Relaxed structures from a DFT study of interstitial H near the interface of Al2O3 on GaN(0001)

They can include metastable forms and reference structures, such as a clean host or a free molecule. Learned potentials proposed many of the starting structures, and made any amorphous part.

A periodic cell (Al52Ga75H5N75O79, charge +1), relaxed in HSE06:
286
Lattice="11.4785 0 0 -0.4415 11.47 0 -0.3313 -0.3754 23.6772" pbc="T T T"
N 7.858 5.506 0.035
N 0.79 10.095 0.031
N 8.74 2.463 0.108
N 2.524 4.01 0.079
N 10.955 4.793 0.117
N 6.958 8.562 0.143
N 6.537 0.181 0.228
N 0.337 1.693 0.191
N 4.745 6.274 0.158
N 1.684 7.069 0.25
N 3.901 9.374 0.181
N 10.045 7.838 0.285
N 9.153 10.893 0.278
Ga 5.159 1.491 0.668
Ga 2.157 2.2 0.701
Ga 7.355 3.745 0.664
Ga 4.31 4.479 0.745
Ga 2.542 10.635 0.735
Ga 8.3 0.737 0.842
Ga 10.477 3.016 0.761
Ga 1.224 5.251 0.796
Ga 9.578 6.009 0.792
Ga 6.553 6.758 0.76
Ga 3.481 7.581 0.812
Ga 0.343 8.362 0.826
Ga 5.667 9.836 0.818
Ga 10.964 11.343 0.79
Ga 8.683 9.087 0.874
N 5.191 1.451 2.661
N 2.121 2.209 2.672
N 10.512 2.98 2.716
N 7.401 3.736 2.667
N 4.313 4.498 2.709
N 1.238 5.27 2.739
N 9.623 6.021 2.744
N 6.536 6.794 2.722
N 2.548 10.632 2.702
N 10.963 11.38 2.735
N 8.294 0.697 2.77
N 3.444 7.571 2.752
N 0.364 8.335 2.762
N 8.731 9.094 2.797
N 5.654 9.863 2.756
Ga 3.439 0.944 3.337
Ga 0.363 1.703 3.35
Ga 8.735 2.492 3.349
Ga 5.646 3.224 3.324
Ga 7.851 5.507 3.341
Ga 4.77 6.281 3.349
Ga 6.514 0.193 3.356
Ga 2.556 3.983 3.354
Ga 10.954 4.758 3.377
Ga 1.681 7.048 3.389
Ga 10.069 7.808 3.377
Ga 6.964 8.575 3.389
Ga 3.875 9.366 3.362
Ga 0.806 10.116 3.391
Ga 9.187 10.887 3.379
N 6.531 0.188 5.311
N 3.437 0.944 5.304
N 0.365 1.695 5.315
N 8.756 2.474 5.307
N 5.655 3.231 5.292
N 2.555 3.985 5.318
N 10.968 4.756 5.337
N 7.871 5.524 5.296
N 4.774 6.296 5.308
N 1.681 7.039 5.344
N 10.084 7.811 5.33
N 6.982 8.592 5.333
N 3.878 9.364 5.318
N 0.806 10.105 5.338
N 9.2 10.881 5.329
Ga 8.309 0.685 5.932
Ga 5.2 1.452 5.939
Ga 7.428 3.746 5.92
Ga 4.325 4.508 5.918
Ga 9.633 6.028 5.95
Ga 6.551 6.798 5.927
Ga 3.447 7.575 5.941
Ga 5.649 9.87 5.937
Ga -0.072 -0.09 5.963
Ga 2.12 2.208 5.969
Ga 10.521 2.971 5.951
Ga 1.25 5.257 5.994
Ga 0.365 8.321 5.978
Ga 8.764 9.091 5.95
Ga 2.561 10.638 5.97
N -0.054 -0.11 7.921
N 8.325 0.672 7.89
N 5.196 1.456 7.901
N 10.532 2.962 7.915
N 7.448 3.752 7.869
N 4.327 4.523 7.872
N 9.644 6.022 7.906
N 6.573 6.815 7.874
N 3.447 7.587 7.896
N 0.379 8.311 7.939
N 8.791 9.084 7.904
N 5.654 9.878 7.89
N 2.556 10.648 7.93
N 2.106 2.207 7.95
N 1.261 5.245 7.987
Ga 5.672 3.258 8.448
Ga 6.55 0.193 8.501
Ga 0.34 1.662 8.549
Ga 8.755 2.459 8.505
Ga 7.878 5.534 8.531
Ga 4.799 6.322 8.456
Ga 7.006 8.616 8.485
Ga 3.884 9.377 8.529
Ga 9.217 10.869 8.543
Ga 3.431 0.951 8.593
Ga 2.61 3.959 8.59
Ga 10.938 4.749 8.568
Ga 1.706 7.053 8.574
Ga 10.096 7.788 8.568
Ga 0.817 10.084 8.602
N 8.754 2.462 10.448
N 5.69 3.295 10.372
N 4.845 6.391 10.382
N 7.028 8.676 10.42
N 6.577 0.218 10.466
N 10.927 4.742 10.549
N 7.861 5.543 10.502
N 10.111 7.753 10.529
N 3.878 9.403 10.477
N 9.245 10.862 10.493
N 3.47 0.951 10.562
N 0.199 1.571 10.557
N 2.719 3.989 10.593
N 1.738 7.019 10.566
N 0.844 10.023 10.579
H 1.138 1.851 10.796
Ga 5.311 1.513 11.008
Ga 7.433 3.737 11.025
Ga 4.501 4.659 11.034
Ga 1.279 5.2 11.027
Ga 6.577 6.896 11.045
Ga 5.668 9.907 11.04
Ga 8.354 0.666 11.139
Ga 10.456 2.964 11.134
Ga 3.521 7.612 11.075
Ga 8.803 9.097 11.072
Ga 0.378 8.231 11.248
Ga 2.569 10.642 11.217
Ga 9.577 6.029 11.267
Ga -0.512 11.211 11.29
Ga 2.949 2.414 11.721
H 8.388 0.647 12.679
O 4.64 2.163 12.696
O 7.262 3.339 12.842
O 6.63 7.392 12.811
O 4.766 4.842 12.918
O 1.085 5.041 12.852
O 3.903 7.539 12.878
O 9.103 8.974 12.904
O 5.372 9.977 12.861
O 10.36 3.021 13.062
O 9.051 6.134 13.123
O -0.233 10.736 13.09
O 2.581 10.902 13.12
O 1.838 2.491 13.188
O 0.242 7.881 13.166
Al 5.54 3.373 13.728
Al 8.181 7.683 13.657
Al 0.427 3.65 13.819
Al 5.352 8.354 13.796
Al 8.677 2.908 13.862
Al 4.004 6.115 13.921
Al 0.815 6.399 13.946
Al 4.189 10.795 13.92
Al 10.581 9.234 14.065
Al 1.106 11.213 14.329
O 8.582 1.34 14.723
Al 2.68 2.487 14.786
O -0.328 5.239 14.803
O 2.41 6.23 14.761
O 6.981 8.612 14.835
O 5.412 0.568 14.888
Al 9.313 5.738 14.922
O 4.053 3.622 15.007
O 5.099 6.864 15.041
O 4.297 9.396 14.983
O 0.335 0.856 15.144
O 9.64 7.629 15.092
O 6.583 3.009 15.196
O 8.94 4.011 15.163
O 0.694 9.697 15.242
O 9.422 10.26 15.197
O 2.908 0.808 15.324
Al 10.072 0.518 15.35
Al 6.942 1.179 15.537
O 1.198 3.241 15.461
O 7.517 5.942 15.648
Al 7.953 9.638 15.929
Al 6.505 7.325 16.124
Al 7.437 4.227 16.285
Al 4.424 0.849 16.482
Al 2.384 6.491 16.521
O 7.179 11.087 16.487
Al -0.184 4.999 16.611
Al 0.503 1.949 16.684
Al 4.346 3.988 16.744
Al 4.049 9.139 16.669
O 2.536 8.228 16.823
O 10.235 1.394 16.856
O 9.714 5.809 16.936
O 0.726 6.411 16.912
Al 0.962 9.17 16.896
Al 9.619 7.598 17.02
O 6.084 1.416 17.144
O 7.966 8.273 17.066
O 3.767 2.398 17.276
O 5.31 8.039 17.344
O 5.915 4.533 17.378
O 3.232 5.236 17.414
O 10.764 8.899 17.428
O 3.94 10.753 17.422
O -0.152 3.509 17.546
O 8.465 3.821 17.765
Al 7.103 0.36 18.028
Al 9.521 2.465 18.04
O 1.428 1.393 18.121
O 1.537 9.882 18.481
O 8.436 1.178 18.739
Al 9.047 5.355 18.69
Al 3.3 2.352 18.993
O 9.689 7.212 18.973
Al 5.052 7.685 19.068
Al 10.249 9.306 19.113
Al 1.493 -0.004 19.221
Al 5.882 4.657 19.217
O 5.868 10.795 19.212
O 2.099 3.686 19.328
O 8.65 10.117 19.334
Al 4.05 10.66 19.337
O -0.666 11.019 19.323
Al 0.267 3.45 19.407
Al 2.905 5.327 19.377
O 4.63 6.02 19.428
O 3.718 8.82 19.39
O 10.502 2.186 19.527
O 10.682 4.955 19.466
O 1.659 6.653 19.454
O 3.366 0.622 19.571
Al 1.917 8.456 19.647
Al 9.807 0.49 19.669
O 4.794 3.287 19.664
O 7.528 5.214 19.706
Al -0.211 6.664 19.805
O 6.475 8.113 19.935
Al 7.079 9.709 19.863
O 0.092 8.503 20.069
O 1.563 -0.265 21.135
O 6.721 2.111 21.345
O 0.523 3.618 21.312
O 3.032 5.134 21.296
O 3.948 10.629 21.298
O 9.281 0.624 21.404
O 3.39 2.292 21.533
O 5.795 4.784 21.52
O 10.771 6.327 21.55
O 2.021 8.666 21.46
Al 5.231 2.954 21.566
O 8.951 3.866 21.587
O 7.22 9.77 21.629
Al 3.148 0.464 21.675
Al 7.596 5.139 21.652
O 8.009 6.931 21.721
O 4.81 7.654 21.733
O 10.012 9.268 21.732
Al 0.459 9.604 21.761
Al 8.336 2.141 21.897
Al 2.222 3.647 21.87
Al 10.596 4.529 21.91
Al 6.618 8.077 21.882
Al 4.464 5.905 21.971
Al 3.646 9.016 22.004
Al 9.619 7.531 22.138
Al 8.747 10.479 22.139
H -0.013 1.298 22.849
H 6.244 -0.225 22.887
H 1.348 6.72 22.909
N 3.09 0.52 23.646
N 5.254 2.874 23.648

A periodic cell (Al52Ga75H5N75O79, net moment 1 μB), relaxed in HSE06:
286
Lattice="11.4785 0 0 -0.4415 11.47 0 -0.3313 -0.3754 23.6772" pbc="T T T"
N 7.863 5.502 0.039
N 0.795 10.091 0.035
N 8.742 2.46 0.112
N 2.527 4.008 0.075
N 10.956 4.789 0.122
N 6.541 0.175 0.232
N 0.338 1.691 0.192
N 4.749 6.27 0.168
N 6.964 8.558 0.151
N 3.907 9.368 0.184
N 1.685 7.066 0.253
N 10.047 7.836 0.288
N 9.158 10.892 0.278
Ga 5.162 1.487 0.67
Ga 2.16 2.198 0.699
Ga 7.356 3.742 0.67
Ga 4.313 4.473 0.747
Ga 2.547 10.63 0.739
Ga 8.302 0.733 0.848
Ga 10.477 3.012 0.768
Ga 1.227 5.247 0.797
Ga 9.578 6.008 0.798
Ga 6.557 6.754 0.769
Ga 3.483 7.577 0.816
Ga 0.343 8.361 0.831
Ga 5.67 9.832 0.825
Ga 10.968 11.34 0.795
Ga 8.687 9.087 0.881
N 5.188 1.447 2.66
N 2.116 2.206 2.668
N 10.504 2.977 2.718
N 7.397 3.734 2.67
N 4.309 4.495 2.709
N 1.23 5.268 2.739
N 9.614 6.02 2.748
N 6.532 6.791 2.729
N 2.542 10.625 2.703
N 10.956 11.378 2.736
N 8.291 0.695 2.774
N 3.44 7.567 2.753
N 0.355 8.336 2.765
N 8.725 9.095 2.804
N 5.65 9.859 2.76
Ga 3.436 0.939 3.336
Ga 5.641 3.22 3.329
Ga 6.51 0.189 3.364
Ga 0.356 1.701 3.352
Ga 8.726 2.489 3.363
Ga 2.551 3.981 3.354
Ga 10.944 4.755 3.38
Ga 7.843 5.503 3.357
Ga 4.765 6.277 3.355
Ga 1.675 7.05 3.389
Ga 10.06 7.807 3.387
Ga 6.959 8.572 3.402
Ga 3.871 9.361 3.369
Ga 0.798 10.117 3.399
Ga 9.182 10.888 3.395
N 6.521 0.184 5.313
N 3.43 0.935 5.294
N 0.35 1.695 5.309
N 8.737 2.471 5.317
N 5.644 3.227 5.29
N 2.543 3.986 5.311
N 10.945 4.753 5.332
N 7.851 5.519 5.309
N 4.761 6.292 5.309
N 1.667 7.048 5.335
N 10.065 7.809 5.338
N 6.97 8.589 5.345
N 3.869 9.358 5.32
N 0.787 10.109 5.343
N 9.188 10.884 5.343
Ga 5.189 1.449 5.944
Ga 7.407 3.74 5.947
Ga 4.316 4.501 5.923
Ga 6.533 6.797 5.947
Ga 3.435 7.569 5.948
Ga -0.084 -0.08 5.989
Ga 8.291 0.683 5.957
Ga 2.11 2.201 5.958
Ga 10.507 2.965 5.961
Ga 1.228 5.265 5.976
Ga 9.614 6.025 5.963
Ga 0.347 8.324 5.984
Ga 8.749 9.094 5.971
Ga 5.637 9.871 5.955
Ga 2.548 10.631 5.971
N -0.07 -0.089 7.947
N 8.295 0.669 7.91
N 5.181 1.452 7.891
N 2.115 2.191 7.912
N 10.501 2.949 7.913
N 7.412 3.744 7.896
N 4.313 4.513 7.868
N 1.224 5.276 7.941
N 9.612 6.021 7.915
N 6.544 6.815 7.892
N 3.431 7.576 7.898
N 0.349 8.318 7.938
N 8.769 9.093 7.921
N 5.635 9.882 7.902
N 2.536 10.628 7.92
Ga 6.515 0.203 8.549
Ga 8.733 2.454 8.531
Ga 5.635 3.237 8.499
Ga 2.569 3.978 8.538
Ga 4.771 6.301 8.486
Ga 6.981 8.618 8.51
Ga 3.867 9.365 8.535
Ga 3.43 0.929 8.577
Ga 0.353 1.68 8.619
Ga 10.911 4.744 8.573
Ga 7.846 5.53 8.554
Ga 1.68 7.062 8.569
Ga 10.069 7.789 8.581
Ga 0.793 10.088 8.611
Ga 9.198 10.882 8.573
H 0.768 3.425 9.524
N 5.639 3.259 10.426
N 4.787 6.326 10.409
N 6.99 8.673 10.442
N 6.491 0.252 10.497
N 3.402 0.929 10.534
N 8.745 2.461 10.469
N 2.623 3.985 10.519
N 7.812 5.539 10.518
N 10.07 7.76 10.537
N 3.855 9.379 10.476
N 9.219 10.887 10.522
N 0.343 1.618 10.649
N 10.863 4.762 10.57
N 1.701 7.031 10.555
N 0.806 10.016 10.577
Ga 7.398 3.723 11.047
Ga 1.228 5.222 11.01
Ga 4.398 4.565 11.077
Ga 6.514 6.88 11.065
Ga 3.493 7.591 11.08
Ga 8.773 9.113 11.088
Ga 5.633 9.927 11.057
Ga 8.285 0.677 11.162
Ga 5.153 1.525 11.159
Ga 2.131 2.214 11.213
Ga 10.473 2.931 11.15
Ga 0.341 8.235 11.25
Ga 2.541 10.617 11.205
Ga 9.524 6.036 11.278
Ga -0.511 11.256 11.303
H 8.328 0.646 12.702
O 1.099 5.033 12.84
O 6.587 7.401 12.828
O 4.808 1.935 12.932
O 7.319 3.374 12.87
O 4.774 4.779 12.926
O 3.888 7.511 12.881
O 9.08 8.966 12.918
O 5.331 10.002 12.873
O 1.842 2.465 13.05
O 10.394 3.009 13.085
O 9.027 6.145 13.139
O -0.241 10.7 13.098
O 2.558 10.843 13.093
O 0.229 7.851 13.161
Al 5.604 3.303 13.743
Al 8.142 7.683 13.661
Al 0.509 3.594 13.791
Al 5.298 8.391 13.802
Al 8.721 2.908 13.888
Al 4.036 6.08 13.914
Al 0.84 6.38 13.942
Al 4.167 10.9 13.936
Al 10.574 9.202 14.069
Al 1.132 11.135 14.31
Al 2.834 2.402 14.539
O 8.655 1.335 14.749
O -0.29 5.24 14.828
O 2.435 6.202 14.757
O 6.972 8.628 14.85
Al 9.336 5.747 14.915
O 5.531 0.475 15.01
O 4.122 3.58 15.003
O 4.256 9.427 14.971
O 5.088 6.873 15.055
O 9.646 7.632 15.105
O 3.042 0.749 15.224
O 0.42 0.784 15.175
O 6.659 2.98 15.221
O 8.971 4.029 15.18
O 0.712 9.624 15.237
O 9.448 10.252 15.213
Al 10.147 0.507 15.365
O 1.349 3.148 15.361
Al 7.024 1.175 15.585
O 7.527 5.949 15.666
Al 7.97 9.643 15.935
Al 6.504 7.331 16.121
Al 7.463 4.226 16.289
Al 4.501 0.842 16.499
Al 2.426 6.491 16.506
O 7.259 11.096 16.548
Al 0.624 1.976 16.637
Al -0.16 5.07 16.63
Al 4.347 3.955 16.73
Al 4.072 9.16 16.659
O 10.329 1.451 16.834
O 2.589 8.217 16.842
O 0.751 6.5 16.89
Al 0.975 9.091 16.89
O 9.732 5.83 16.96
Al 9.617 7.613 17.023
O 7.971 8.282 17.08
O 6.151 1.436 17.199
O 3.817 2.364 17.293
O 5.328 8.058 17.349
O 5.922 4.516 17.372
O 3.233 5.214 17.411
O 10.767 8.9 17.44
O -0.009 3.561 17.509
O 3.978 10.754 17.459
O 8.509 3.824 17.771
Al 9.562 2.462 18.023
Al 7.15 0.364 18.068
O 1.5 1.398 18.123
O 1.55 9.854 18.473
O 8.498 1.185 18.748
Al 9.062 5.36 18.697
Al 3.304 2.326 18.982
O 9.696 7.219 19.001
Al 5.069 7.685 19.064
Al 10.273 9.31 19.12
Al 1.53 -0.02 19.205
Al 5.892 4.643 19.199
O 5.907 10.798 19.246
O -0.633 11.026 19.314
Al 0.309 3.472 19.383
O 2.135 3.681 19.354
O 10.707 4.963 19.449
Al 2.929 5.324 19.374
O 4.648 6.017 19.417
O 3.742 8.817 19.424
O 8.682 10.123 19.366
Al 4.089 10.655 19.356
O 10.558 2.203 19.501
O 1.672 6.647 19.458
O 3.391 0.605 19.598
Al 9.858 0.507 19.68
O 4.807 3.281 19.676
O 7.536 5.206 19.706
Al 1.938 8.45 19.651
Al -0.2 6.668 19.814
O 6.49 8.105 19.942
Al 7.111 9.694 19.87
O 0.11 8.503 20.081
O 1.58 -0.28 21.135
O 6.733 2.104 21.349
O 0.536 3.63 21.309
O 3.049 5.138 21.301
O 3.974 10.625 21.32
O 9.315 0.634 21.411
O 3.402 2.287 21.545
O 5.805 4.781 21.533
O 2.036 8.654 21.469
Al 5.239 2.951 21.56
O 8.963 3.862 21.586
O 10.778 6.32 21.555
O 7.24 9.761 21.638
Al 3.163 0.458 21.674
Al 7.602 5.134 21.652
O 8.018 6.924 21.726
O 4.827 7.646 21.744
O 10.027 9.265 21.741
Al 0.476 9.596 21.765
Al 8.345 2.14 21.904
Al 2.236 3.647 21.861
Al 10.607 4.523 21.916
Al 6.629 8.072 21.89
Al 4.478 5.9 21.984
Al 3.661 9.008 22.006
Al 9.626 7.529 22.14
Al 8.765 10.479 22.137
H 6.245 -0.232 22.891
H -0.016 1.295 22.851
H 1.35 6.719 22.912
N 3.094 0.515 23.649
N 5.259 2.87 23.65

A periodic cell (Al52Ga75H5N75O79, charge -1), relaxed in HSE06:
286
Lattice="11.4785 0 0 -0.4415 11.47 0 -0.3313 -0.3754 23.6772" pbc="T T T"
N 7.864 5.503 0.033
N 0.796 10.091 0.028
N 8.742 2.46 0.105
N 2.528 4.01 0.07
N 10.957 4.791 0.114
N 6.967 8.559 0.149
N 6.542 0.175 0.226
N 0.339 1.691 0.182
N 4.752 6.271 0.162
N 1.688 7.07 0.247
N 3.91 9.369 0.181
N 10.048 7.838 0.282
N 9.159 10.891 0.271
Ga 5.165 1.488 0.669
Ga 2.161 2.198 0.696
Ga 7.356 3.744 0.67
Ga 4.314 4.475 0.745
Ga 2.547 10.629 0.737
Ga 8.304 0.731 0.845
Ga 10.478 3.013 0.763
Ga 1.227 5.25 0.793
Ga 9.579 6.01 0.797
Ga 6.559 6.755 0.773
Ga 3.486 7.578 0.816
Ga 0.344 8.363 0.832
Ga 5.672 9.832 0.827
Ga 10.969 11.341 0.792
Ga 8.69 9.088 0.884
N 5.192 1.449 2.651
N 2.117 2.206 2.657
N 10.501 2.978 2.706
N 7.393 3.738 2.662
N 4.311 4.497 2.7
N 1.23 5.273 2.727
N 9.612 6.024 2.74
N 6.534 6.792 2.729
N 3.444 7.567 2.747
N 2.542 10.623 2.696
N 10.956 11.378 2.727
N 8.292 0.691 2.765
N 0.353 8.34 2.761
N 8.727 9.096 2.804
N 5.652 9.858 2.758
Ga 3.439 0.937 3.33
Ga 0.356 1.703 3.348
Ga 5.639 3.223 3.333
Ga 2.551 3.984 3.349
Ga 6.512 0.19 3.366
Ga 8.721 2.488 3.355
Ga 10.943 4.758 3.376
Ga 7.846 5.504 3.364
Ga 4.766 6.275 3.363
Ga 1.676 7.055 3.386
Ga 10.061 7.806 3.397
Ga 6.961 8.572 3.409
Ga 3.872 9.361 3.372
Ga 0.796 10.121 3.405
Ga 9.186 10.89 3.403
N 6.521 0.181 5.309
N 3.438 0.929 5.274
N 0.35 1.701 5.29
N 8.719 2.469 5.294
N 5.636 3.23 5.288
N 2.541 3.99 5.293
N 10.945 4.755 5.313
N 7.856 5.519 5.311
N 4.762 6.288 5.311
N 1.669 7.062 5.321
N 10.066 7.806 5.342
N 6.972 8.589 5.347
N 3.871 9.358 5.317
N 0.783 10.119 5.344
N 9.194 10.887 5.346
Ga 5.189 1.449 5.946
Ga 2.116 2.2 5.945
Ga 10.492 2.965 5.942
Ga 4.301 4.498 5.945
Ga -0.079 -0.058 6.017
Ga 8.291 0.684 5.96
Ga 7.401 3.74 5.951
Ga 1.228 5.274 5.966
Ga 9.624 6.015 5.989
Ga 6.535 6.793 5.957
Ga 3.435 7.569 5.952
Ga 0.348 8.332 5.991
Ga 8.754 9.096 5.981
Ga 5.638 9.871 5.959
Ga 2.548 10.633 5.973
N 8.288 0.659 7.908
N 5.191 1.447 7.89
N 2.153 2.164 7.864
N 10.437 2.939 7.854
N 7.389 3.746 7.896
N 4.279 4.505 7.883
N 1.232 5.319 7.899
N 9.636 5.997 7.934
N 6.545 6.81 7.898
N 3.437 7.579 7.898
N 0.347 8.338 7.941
N 8.775 9.095 7.927
N 5.635 9.879 7.903
N 2.541 10.62 7.919
N -0.06 -0.04 7.967
Ga 8.716 2.453 8.517
Ga 5.612 3.243 8.504
Ga 4.762 6.285 8.488
Ga 6.985 8.617 8.511
Ga 3.868 9.361 8.538
Ga 6.517 0.199 8.551
Ga 3.434 0.926 8.564
Ga 2.482 3.953 8.575
Ga 10.976 4.668 8.611
Ga 7.862 5.524 8.557
Ga 1.678 7.07 8.559
Ga 10.073 7.773 8.583
Ga 0.782 10.115 8.613
Ga 9.217 10.898 8.576
Ga 0.375 1.806 8.662
H 0.747 3.445 9.355
N 5.647 3.257 10.434
N 4.783 6.328 10.413
N 6.985 8.674 10.444
N 6.489 0.251 10.5
N 3.399 0.932 10.529
N 8.753 2.462 10.462
N 7.802 5.543 10.524
N 10.061 7.766 10.541
N 3.85 9.375 10.481
N 9.212 10.884 10.525
N 2.654 3.99 10.557
N 10.83 4.784 10.621
N 1.692 7.014 10.552
N 0.803 10.01 10.582
N 0.334 1.58 10.705
Ga 7.407 3.72 11.044
Ga 1.215 5.188 10.999
Ga 10.495 2.933 11.139
Ga 4.402 4.564 11.085
Ga 6.505 6.881 11.058
Ga 3.479 7.582 11.076
Ga 8.769 9.115 11.082
Ga 5.628 9.928 11.056
Ga 8.289 0.683 11.156
Ga 5.147 1.527 11.156
Ga 2.111 2.222 11.198
Ga 0.339 8.226 11.238
Ga 2.534 10.621 11.197
Ga 9.515 6.04 11.285
Ga -0.515 11.252 11.313
H 8.324 0.657 12.699
O 1.114 5.018 12.848
O 6.562 7.411 12.827
O 4.822 1.92 12.945
O 7.33 3.372 12.876
O 4.795 4.782 12.942
O 3.869 7.507 12.886
O 9.066 8.967 12.922
O 5.32 10.006 12.875
O 1.853 2.452 13.059
O 10.402 3.002 13.1
O -0.25 10.676 13.112
O 2.552 10.849 13.093
O 8.997 6.157 13.152
O 0.222 7.843 13.163
Al 5.615 3.301 13.739
Al 8.116 7.69 13.65
Al 0.523 3.574 13.78
Al 5.276 8.395 13.796
Al 8.738 2.91 13.884
Al 4.033 6.075 13.916
Al 0.841 6.37 13.93
Al 4.161 10.915 13.934
Al 10.565 9.186 14.065
Al 1.126 11.123 14.3
Al 2.84 2.397 14.54
O 8.66 1.34 14.76
O -0.299 5.258 14.832
O 2.43 6.2 14.767
Al 9.33 5.756 14.909
O 6.965 8.629 14.855
O 5.54 0.467 15.02
O 4.122 3.578 15.009
O 4.24 9.433 14.97
O 5.077 6.879 15.061
O 9.651 7.638 15.117
O 3.054 0.748 15.233
O 0.426 0.779 15.174
O 6.654 2.981 15.232
O 8.969 4.036 15.183
O 0.722 9.622 15.247
O 9.448 10.248 15.219
Al 10.151 0.502 15.36
O 1.349 3.147 15.369
Al 7.027 1.179 15.588
O 7.522 5.952 15.679
Al 7.969 9.643 15.936
Al 6.498 7.334 16.119
Al 7.466 4.227 16.291
Al 4.504 0.839 16.5
Al 2.42 6.481 16.513
Al 0.626 1.968 16.633
Al -0.17 5.061 16.625
O 7.262 11.095 16.552
Al 4.353 3.951 16.732
Al 4.065 9.157 16.655
O 10.335 1.434 16.838
O 0.756 6.468 16.933
O 2.585 8.209 16.855
Al 0.98 9.101 16.897
O 9.727 5.834 16.973
Al 9.618 7.617 17.02
O 7.972 8.287 17.086
O 6.153 1.435 17.206
O 3.822 2.362 17.3
O 5.926 4.513 17.38
O 3.243 5.211 17.419
O 5.327 8.062 17.351
O 10.776 8.895 17.448
O -0.031 3.55 17.51
O 3.979 10.749 17.462
O 8.512 3.82 17.775
Al 9.578 2.464 18.018
Al 7.156 0.365 18.07
O 1.499 1.396 18.125
O 1.558 9.858 18.479
O 8.503 1.188 18.746
Al 9.064 5.36 18.697
Al 3.307 2.327 18.986
O 9.7 7.228 19.014
Al 5.071 7.686 19.064
Al 10.271 9.299 19.127
Al 1.53 -0.019 19.208
Al 5.895 4.644 19.203
O 5.91 10.8 19.247
O 2.133 3.681 19.349
O -0.632 11.018 19.319
Al 0.31 3.47 19.383
Al 2.934 5.322 19.371
O 4.652 6.02 19.421
O 3.747 8.818 19.428
O 8.682 10.124 19.363
Al 4.091 10.656 19.353
O 10.564 2.198 19.505
O 10.708 4.962 19.454
O 1.682 6.646 19.471
O 3.394 0.605 19.598
Al 9.861 0.504 19.676
O 4.806 3.285 19.68
O 7.539 5.209 19.707
Al 1.945 8.45 19.653
Al -0.192 6.667 19.812
O 6.494 8.104 19.94
Al 7.112 9.692 19.867
O 0.12 8.503 20.084
O 1.583 -0.278 21.135
O 6.734 2.106 21.341
O 0.539 3.631 21.307
O 3.054 5.134 21.298
O 3.979 10.627 21.319
O 9.314 0.633 21.407
O 3.401 2.286 21.54
O 5.809 4.782 21.528
O 2.043 8.659 21.469
Al 5.241 2.952 21.562
O 8.964 3.862 21.581
O 10.783 6.322 21.553
O 7.241 9.76 21.634
Al 3.165 0.458 21.674
Al 7.605 5.135 21.654
O 8.021 6.926 21.723
O 4.831 7.647 21.742
O 10.027 9.265 21.73
Al 0.479 9.596 21.763
Al 8.345 2.14 21.899
Al 2.237 3.647 21.861
Al 10.609 4.525 21.911
Al 6.633 8.072 21.892
Al 4.482 5.901 21.981
Al 3.667 9.01 22.006
Al 9.63 7.529 22.136
Al 8.765 10.479 22.133
H -0.014 1.294 22.841
H 6.246 -0.235 22.884
H 1.352 6.726 22.907
N 3.096 0.515 23.644
N 5.26 2.871 23.641
